Relaxed structures: Fm-3m NbN(100) on Fm-3m LiF(100)

4 cells of NbN(100) on 5 of LiF(100), with [01-1] along [01-3]; the film is strained by +0.7% and +0.7% in the plane and +0.0% along its normal. The learned potential PET-MAD placed the film on the substrate, for up to three pairs of terminations. DFT then relaxed up to 6 Å on each side of the interface, with the rest of the substrate held and the rest of the film rigid, and the same atoms of each slab alone.

The strained slab of Fm-3m NbN(100) alone (24 N and 24 Nb atoms), relaxed in r2SCAN+rVV10:
48
Lattice="2.8046 5.6093 0 -5.6093 2.8046 0 0 0 25.6" pbc="T T F"
N -1.458 1.607 7.163
N -4.298 3.027 7.153
N -0.09 4.429 7.157
N -2.859 5.813 7.158
Nb 0.651 2.353 7.458
Nb -2.193 3.682 7.457
Nb 2.017 5.083 7.457
Nb -0.754 6.561 7.458
Nb -1.606 1.676 9.457
N 0.555 2.188 9.513
Nb -4.171 2.955 9.451
N -2.123 3.847 9.51
Nb 0.037 4.357 9.453
N 2.083 5.25 9.51
Nb -3.008 5.883 9.455
N -0.848 6.395 9.513
N -1.35 1.554 11.648
N -4.399 3.08 11.646
N -0.192 4.482 11.647
N -2.753 5.761 11.646
Nb 0.705 2.459 11.71
Nb -2.245 3.578 11.705
Nb 1.963 4.981 11.705
Nb -0.697 6.666 11.709
Nb -1.507 1.613 13.847
N 0.597 2.314 13.847
Nb -4.311 3.015 13.847
N -2.208 3.716 13.847
Nb -0.104 4.417 13.847
N 1.999 5.118 13.847
Nb -2.909 5.82 13.847
N -0.805 6.521 13.847
N -1.499 1.62 16.007
N -4.304 3.023 16.007
N -0.097 4.425 16.007
N -2.902 5.827 16.007
Nb 0.604 2.323 16.186
Nb -2.201 3.725 16.186
Nb 2.006 5.127 16.186
Nb -0.799 6.53 16.186
Nb -1.506 1.617 18.107
Nb -4.31 3.019 18.107
Nb -0.104 4.421 18.107
Nb -2.908 5.824 18.107
N 0.6 2.317 18.38
N -2.205 3.719 18.38
N 2.002 5.122 18.38
N -0.803 6.524 18.38
